Relaxed surfaces of AlCrO3 (R-3)

Miller indices refer to the conventional cell with roughly a = 4.8 Å, c = 13.3 Å. A slab's termination, or an adsorbate's site, needn't be the most stable one. Unless it was free, the lattice is the bulk crystal's, which may come from another functional.

A (01-12) slab (12 Al, 12 Cr and 36 O atoms), relaxed in r2SCAN:
60
Lattice="4.8451 0 0 0 10.5441 0 0 0 23.6508" pbc="T T F"
O 0.707 2.583 7.191
O 0.707 7.855 7.191
O 1.583 0.018 7.269
O 1.583 5.29 7.269
Cr 2.29 3.544 7.618
Cr 2.29 8.816 7.618
Al 0.099 0.89 7.697
Al 0.099 6.162 7.697
O 3.368 1.933 8.194
O 3.888 4.709 8.163
O 3.368 7.205 8.194
O 3.888 9.981 8.163
Al 2.434 0.517 8.935
Cr 4.829 3.126 8.925
Al 2.435 5.789 8.935
Cr 4.829 8.398 8.925
O 0.788 1.311 9.384
O 1.723 3.967 9.403
O 0.788 6.583 9.384
O 1.723 9.239 9.403
O 3.14 0.437 10.663
O 3.14 5.709 10.663
O 4.058 3.129 10.777
O 4.058 8.401 10.777
Al 2.43 3.917 11.119
Al 2.43 9.189 11.119
Cr 4.839 1.321 11.16
Cr 4.839 6.593 11.16
O 1.475 2.497 11.83
O 0.947 5.001 11.821
O 1.475 7.769 11.83
O 0.947 10.273 11.821
Cr 2.429 0.905 12.491
Al 4.838 3.581 12.532
Cr 2.429 6.177 12.491
Al 4.838 8.853 12.532
O 3.21 4.37 12.874
O 3.21 9.642 12.874
O 4.128 1.789 12.988
O 4.128 7.061 12.988
O 0.7 3.532 14.247
O 0.7 8.804 14.247
O 1.634 0.915 14.266
O 1.634 6.187 14.266
Al 4.833 1.709 14.716
Cr 2.438 4.372 14.726
Al 4.833 6.981 14.716
Cr 2.438 9.644 14.726
O 3.899 0.294 15.456
O 3.38 2.79 15.488
O 3.899 5.566 15.456
O 3.38 8.062 15.488
Al 2.324 1.336 15.954
Cr 0.132 3.955 16.033
Al 2.324 6.608 15.954
Cr 0.132 9.226 16.033
O 0.84 2.208 16.381
O 0.84 7.48 16.381
O 1.716 4.916 16.46
O 1.716 10.188 16.46

A (01-12) slab with OH added as an adsorbate (24 Al, 24 Cr, 1 H and 73 O atoms, net moment 1 μB), relaxed in r2SCAN with the first 64 atoms held:
122
Lattice="9.6903 0 0 0 10.5441 0 0 0 23.6508" pbc="T T F"
O 0.707 2.583 5.941
O 5.552 2.583 5.941
O 0.707 7.855 5.941
O 5.552 7.855 5.941
O 1.583 0.018 6.019
O 6.428 0.018 6.019
O 1.583 5.29 6.019
O 6.428 5.29 6.019
Al 0.099 0.89 6.447
Al 4.944 0.89 6.447
Cr 2.29 3.544 6.368
Cr 7.135 3.544 6.368
Al 0.099 6.162 6.447
Al 4.944 6.162 6.447
Cr 2.29 8.816 6.368
Cr 7.135 8.816 6.368
O 3.368 1.933 6.944
O 8.214 1.933 6.944
O 3.888 4.709 6.913
O 8.733 4.709 6.913
O 3.368 7.205 6.944
O 8.214 7.205 6.944
O 3.888 9.981 6.913
O 8.733 9.981 6.913
Al 2.434 0.517 7.685
Al 7.28 0.517 7.685
Cr 4.829 3.126 7.675
Cr 9.675 3.126 7.675
Al 2.435 5.789 7.685
Al 7.28 5.789 7.685
Cr 4.829 8.398 7.675
Cr 9.675 8.398 7.675
O 0.788 1.311 8.134
O 5.633 1.311 8.134
O 0.788 6.583 8.134
O 5.633 6.583 8.134
O 1.723 3.967 8.153
O 6.568 3.967 8.153
O 1.723 9.239 8.153
O 6.568 9.239 8.153
O 3.14 0.437 9.413
O 7.985 0.437 9.413
O 3.14 5.709 9.413
O 7.985 5.709 9.413
O 4.058 3.129 9.527
O 8.903 3.129 9.527
O 4.058 8.401 9.527
O 8.903 8.401 9.527
Cr 4.839 1.321 9.91
Cr 9.684 1.321 9.91
Al 2.43 3.917 9.869
Al 7.275 3.917 9.869
Cr 4.839 6.593 9.91
Cr 9.684 6.593 9.91
Al 2.43 9.189 9.869
Al 7.275 9.189 9.869
O 1.475 2.497 10.58
O 6.32 2.497 10.58
O 0.947 5.001 10.571
O 5.793 5.001 10.571
O 1.475 7.769 10.58
O 6.32 7.769 10.58
O 0.947 10.273 10.571
O 5.793 10.273 10.571
Cr 2.43 0.906 11.238
Cr 7.268 0.901 11.239
Cr 7.279 6.18 11.245
Al 4.839 3.582 11.282
Al 9.679 3.589 11.268
Cr 2.427 6.182 11.25
Al 9.684 8.843 11.29
Al 4.84 8.85 11.286
O 3.216 4.377 11.63
O 8.053 4.366 11.623
O 3.211 9.645 11.622
O 8.056 9.641 11.626
O 4.126 1.793 11.742
O 8.966 1.792 11.727
O 4.131 7.062 11.734
O 8.983 7.052 11.749
O 1.622 0.933 13.014
O 6.485 0.913 13.019
O 0.712 3.525 12.994
O 5.53 3.533 13.004
O 1.647 6.161 12.994
O 6.48 6.183 13.019
O 0.705 8.804 13.001
O 5.556 8.809 12.996
Al 9.657 1.684 13.426
Al 4.837 1.72 13.471
Cr 2.446 4.449 13.452
Cr 7.269 4.365 13.468
Al 0.071 6.945 13.483
Al 4.8 6.976 13.467
Cr 2.437 9.643 13.468
Cr 7.289 9.63 13.481
O 3.894 0.309 14.199
O 8.751 0.291 14.211
O 8.234 2.792 14.223
O 8.779 5.487 14.204
O 3.887 5.551 14.217
O 8.239 8.028 14.245
O 3.395 8.096 14.201
O 3.352 2.816 14.266
Al 2.328 1.339 14.687
Al 7.166 1.327 14.711
Al 7.16 6.609 14.702
Cr 0.184 3.93 14.757
Cr 4.969 3.965 14.801
Cr 0.134 9.202 14.791
Cr 4.968 9.228 14.779
O 0.806 2.24 15.13
O 5.689 2.21 15.128
O 0.847 7.452 15.12
O 5.675 7.478 15.124
O 1.561 4.874 15.194
O 6.565 4.919 15.205
Al 2.49 6.73 15.157
O 1.701 10.209 15.199
O 6.568 10.182 15.209
O 3.15 6.724 16.751
H 4.105 6.801 16.788

A (01-12) slab (24 Al, 24 Cr and 72 O atoms), relaxed in r2SCAN with the first 64 atoms held:
120
Lattice="9.6903 0 0 0 10.5441 0 0 0 23.6508" pbc="T T F"
O 0.707 2.583 5.941
O 5.552 2.583 5.941
O 0.707 7.855 5.941
O 5.552 7.855 5.941
O 1.583 0.018 6.019
O 6.428 0.018 6.019
O 1.583 5.29 6.019
O 6.428 5.29 6.019
Al 0.099 0.89 6.447
Al 4.944 0.89 6.447
Cr 2.29 3.544 6.368
Cr 7.135 3.544 6.368
Al 0.099 6.162 6.447
Al 4.944 6.162 6.447
Cr 2.29 8.816 6.368
Cr 7.135 8.816 6.368
O 3.368 1.933 6.944
O 8.214 1.933 6.944
O 3.888 4.709 6.913
O 8.733 4.709 6.913
O 3.368 7.205 6.944
O 8.214 7.205 6.944
O 3.888 9.981 6.913
O 8.733 9.981 6.913
Al 2.434 0.517 7.685
Al 7.28 0.517 7.685
Cr 4.829 3.126 7.675
Cr 9.675 3.126 7.675
Al 2.435 5.789 7.685
Al 7.28 5.789 7.685
Cr 4.829 8.398 7.675
Cr 9.675 8.398 7.675
O 0.788 1.311 8.134
O 5.633 1.311 8.134
O 0.788 6.583 8.134
O 5.633 6.583 8.134
O 1.723 3.967 8.153
O 6.568 3.967 8.153
O 1.723 9.239 8.153
O 6.568 9.239 8.153
O 3.14 0.437 9.413
O 7.985 0.437 9.413
O 3.14 5.709 9.413
O 7.985 5.709 9.413
O 4.058 3.129 9.527
O 8.903 3.129 9.527
O 4.058 8.401 9.527
O 8.903 8.401 9.527
Cr 4.839 1.321 9.91
Cr 9.684 1.321 9.91
Al 2.43 3.917 9.869
Al 7.275 3.917 9.869
Cr 4.839 6.593 9.91
Cr 9.684 6.593 9.91
Al 2.43 9.189 9.869
Al 7.275 9.189 9.869
O 1.475 2.497 10.58
O 6.32 2.497 10.58
O 0.947 5.001 10.571
O 5.793 5.001 10.571
O 1.475 7.769 10.58
O 6.32 7.769 10.58
O 0.947 10.273 10.571
O 5.793 10.273 10.571
Cr 2.429 0.905 11.24
Cr 7.274 0.905 11.241
Cr 2.429 6.177 11.24
Cr 7.274 6.177 11.241
Al 4.838 3.581 11.282
Al 9.683 3.581 11.282
Al 4.838 8.853 11.282
Al 9.683 8.853 11.282
O 3.21 4.37 11.624
O 8.055 4.37 11.624
O 3.21 9.642 11.624
O 8.055 9.642 11.624
O 4.127 1.789 11.738
O 8.973 1.789 11.738
O 4.128 7.061 11.738
O 8.973 7.061 11.738
O 1.635 0.916 13.016
O 6.479 0.916 13.016
O 0.7 3.532 12.997
O 5.544 3.532 12.997
O 1.635 6.188 13.016
O 6.479 6.188 13.016
O 0.7 8.804 12.997
O 5.545 8.804 12.997
Al 4.833 1.709 13.466
Al 9.678 1.709 13.465
Cr 2.438 4.372 13.475
Cr 7.283 4.372 13.475
Al 4.833 6.981 13.466
Al 9.678 6.981 13.466
Cr 2.438 9.644 13.475
Cr 7.283 9.644 13.475
O 3.899 0.294 14.206
O 8.744 0.294 14.205
O 3.379 2.79 14.238
O 8.225 2.79 14.238
O 3.899 5.566 14.206
O 8.744 5.566 14.206
O 3.38 8.062 14.238
O 8.225 8.062 14.237
Al 2.324 1.336 14.704
Al 7.169 1.337 14.704
Al 2.324 6.609 14.703
Al 7.169 6.608 14.704
Cr 0.132 3.954 14.782
Cr 4.977 3.955 14.783
Cr 0.132 9.227 14.782
Cr 4.978 9.227 14.782
O 0.839 2.208 15.131
O 5.684 2.208 15.131
O 0.839 7.48 15.131
O 5.685 7.48 15.131
O 1.716 4.916 15.209
O 6.561 4.915 15.209
O 1.716 10.188 15.209
O 6.561 10.188 15.209

A (01-12) slab (24 Al, 24 Cr and 72 O atoms), relaxed in HSE06+D4 with the first 64 atoms held:
120
Lattice="9.6903 0 0 0 10.5441 0 0 0 23.6508" pbc="T T F"
O 0.707 2.583 5.941
O 5.552 2.583 5.941
O 0.707 7.855 5.941
O 5.552 7.855 5.941
O 1.583 0.018 6.019
O 6.428 0.018 6.019
O 1.583 5.29 6.019
O 6.428 5.29 6.019
Al 0.099 0.89 6.447
Al 4.944 0.89 6.447
Cr 2.29 3.544 6.368
Cr 7.135 3.544 6.368
Al 0.099 6.162 6.447
Al 4.944 6.162 6.447
Cr 2.29 8.816 6.368
Cr 7.135 8.816 6.368
O 3.368 1.933 6.944
O 8.214 1.933 6.944
O 3.888 4.709 6.913
O 8.733 4.709 6.913
O 3.368 7.205 6.944
O 8.214 7.205 6.944
O 3.888 9.981 6.913
O 8.733 9.981 6.913
Al 2.434 0.517 7.685
Al 7.28 0.517 7.685
Cr 4.829 3.126 7.675
Cr 9.675 3.126 7.675
Al 2.435 5.789 7.685
Al 7.28 5.789 7.685
Cr 4.829 8.398 7.675
Cr 9.675 8.398 7.675
O 0.788 1.311 8.134
O 5.633 1.311 8.134
O 0.788 6.583 8.134
O 5.633 6.583 8.134
O 1.723 3.967 8.153
O 6.568 3.967 8.153
O 1.723 9.239 8.153
O 6.568 9.239 8.153
O 3.14 0.437 9.413
O 7.985 0.437 9.413
O 3.14 5.709 9.413
O 7.985 5.709 9.413
O 4.058 3.129 9.527
O 8.903 3.129 9.527
O 4.058 8.401 9.527
O 8.903 8.401 9.527
Cr 4.839 1.321 9.91
Cr 9.684 1.321 9.91
Al 2.43 3.917 9.869
Al 7.275 3.917 9.869
Cr 4.839 6.593 9.91
Cr 9.684 6.593 9.91
Al 2.43 9.189 9.869
Al 7.275 9.189 9.869
O 1.475 2.497 10.58
O 6.32 2.497 10.58
O 0.947 5.001 10.571
O 5.793 5.001 10.571
O 1.475 7.769 10.58
O 6.32 7.769 10.58
O 0.947 10.273 10.571
O 5.793 10.273 10.571
Cr 2.426 0.905 11.242
Cr 7.271 0.905 11.242
Cr 2.426 6.177 11.242
Cr 7.271 6.177 11.242
Al 4.839 3.575 11.284
Al 9.684 3.575 11.284
Al 4.839 8.847 11.284
Al 9.684 8.847 11.284
O 3.208 4.366 11.62
O 8.054 4.366 11.62
O 3.208 9.638 11.62
O 8.054 9.638 11.62
O 4.124 1.781 11.736
O 8.969 1.781 11.736
O 4.124 7.053 11.736
O 8.969 7.053 11.736
O 1.632 0.891 13.009
O 6.477 0.891 13.009
O 0.692 3.511 13.002
O 5.537 3.511 13.002
O 1.632 6.163 13.009
O 6.477 6.163 13.009
O 0.692 8.783 13.002
O 5.537 8.783 13.002
Al 4.83 1.68 13.462
Al 9.675 1.68 13.462
Cr 2.435 4.332 13.469
Cr 7.28 4.332 13.469
Al 4.83 6.952 13.462
Al 9.675 6.952 13.462
Cr 2.435 9.604 13.469
Cr 7.28 9.604 13.469
O 3.896 0.257 14.202
O 8.741 0.257 14.202
O 3.379 2.755 14.237
O 8.225 2.755 14.237
O 3.896 5.529 14.202
O 8.741 5.529 14.202
O 3.379 8.027 14.237
O 8.225 8.027 14.237
Al 2.317 1.296 14.691
Al 7.162 1.296 14.691
Al 2.317 6.568 14.691
Al 7.162 6.568 14.691
Cr 0.126 3.914 14.786
Cr 4.971 3.914 14.786
Cr 0.126 9.186 14.786
Cr 4.971 9.186 14.786
O 0.84 2.177 15.119
O 5.685 2.177 15.119
O 0.84 7.449 15.119
O 5.685 7.449 15.119
O 1.705 4.88 15.19
O 6.55 4.88 15.19
O 1.705 10.152 15.19
O 6.55 10.152 15.19

A (01-12) slab with OH added as an adsorbate (24 Al, 24 Cr, 1 H and 73 O atoms, net moment 1 μB), relaxed in HSE06+D4 with the first 64 atoms held:
122
Lattice="9.6903 0 0 0 10.5441 0 0 0 23.6508" pbc="T T F"
O 0.707 2.583 5.941
O 5.552 2.583 5.941
O 0.707 7.855 5.941
O 5.552 7.855 5.941
O 1.583 0.018 6.019
O 6.428 0.018 6.019
O 1.583 5.29 6.019
O 6.428 5.29 6.019
Al 0.099 0.89 6.447
Al 4.944 0.89 6.447
Cr 2.29 3.544 6.368
Cr 7.135 3.544 6.368
Al 0.099 6.162 6.447
Al 4.944 6.162 6.447
Cr 2.29 8.816 6.368
Cr 7.135 8.816 6.368
O 3.368 1.933 6.944
O 8.214 1.933 6.944
O 3.888 4.709 6.913
O 8.733 4.709 6.913
O 3.368 7.205 6.944
O 8.214 7.205 6.944
O 3.888 9.981 6.913
O 8.733 9.981 6.913
Al 2.434 0.517 7.685
Al 7.28 0.517 7.685
Cr 4.829 3.126 7.675
Cr 9.675 3.126 7.675
Al 2.435 5.789 7.685
Al 7.28 5.789 7.685
Cr 4.829 8.398 7.675
Cr 9.675 8.398 7.675
O 0.788 1.311 8.134
O 5.633 1.311 8.134
O 0.788 6.583 8.134
O 5.633 6.583 8.134
O 1.723 3.967 8.153
O 6.568 3.967 8.153
O 1.723 9.239 8.153
O 6.568 9.239 8.153
O 3.14 0.437 9.413
O 7.985 0.437 9.413
O 3.14 5.709 9.413
O 7.985 5.709 9.413
O 4.058 3.129 9.527
O 8.903 3.129 9.527
O 4.058 8.401 9.527
O 8.903 8.401 9.527
Cr 4.839 1.321 9.91
Cr 9.684 1.321 9.91
Al 2.43 3.917 9.869
Al 7.275 3.917 9.869
Cr 4.839 6.593 9.91
Cr 9.684 6.593 9.91
Al 2.43 9.189 9.869
Al 7.275 9.189 9.869
O 1.475 2.497 10.58
O 6.32 2.497 10.58
O 0.947 5.001 10.571
O 5.793 5.001 10.571
O 1.475 7.769 10.58
O 6.32 7.769 10.58
O 0.947 10.273 10.571
O 5.793 10.273 10.571
Cr 2.426 0.907 11.242
Cr 7.265 0.9 11.242
Cr 7.275 6.177 11.242
Al 4.841 3.58 11.286
Al 9.68 3.585 11.27
Cr 2.427 6.186 11.279
Al 4.843 8.843 11.286
Al 9.684 8.837 11.291
O 3.214 4.364 11.638
O 8.052 4.362 11.617
O 3.21 9.638 11.62
O 8.055 9.633 11.624
O 4.125 1.785 11.739
O 8.966 1.786 11.724
O 8.982 7.038 11.745
O 4.14 7.052 11.732
O 1.617 0.911 13.005
O 6.482 0.888 13.01
O 0.713 3.51 12.998
O 5.529 3.514 13.002
O 1.66 6.138 13.035
O 6.485 6.156 13.008
O 0.697 8.783 13.004
O 5.556 8.789 12.997
Al 9.649 1.651 13.424
Al 4.834 1.692 13.466
Cr 7.27 4.333 13.452
Cr 2.455 4.398 13.456
Al 0.052 6.918 13.485
Al 4.814 6.95 13.463
Cr 2.434 9.605 13.461
Cr 7.287 9.591 13.477
O 3.887 0.277 14.191
O 8.742 0.257 14.205
O 8.232 2.763 14.208
O 8.776 5.442 14.191
O 3.889 5.511 14.196
O 8.234 7.991 14.241
O 3.401 8.072 14.181
O 3.352 2.783 14.258
Al 2.318 1.306 14.669
Al 7.156 1.295 14.692
Cr 0.176 3.892 14.742
Al 7.15 6.57 14.689
Cr 4.96 3.933 14.787
Cr 0.126 9.167 14.789
Cr 4.961 9.196 14.772
O 0.795 2.211 15.108
O 5.686 2.186 15.11
Al 2.474 6.706 15.088
O 0.834 7.429 15.109
O 5.673 7.449 15.108
O 1.533 4.805 15.182
O 6.554 4.884 15.177
O 1.686 10.179 15.176
O 6.555 10.151 15.187
O 3.131 6.673 16.684
H 4.084 6.748 16.721
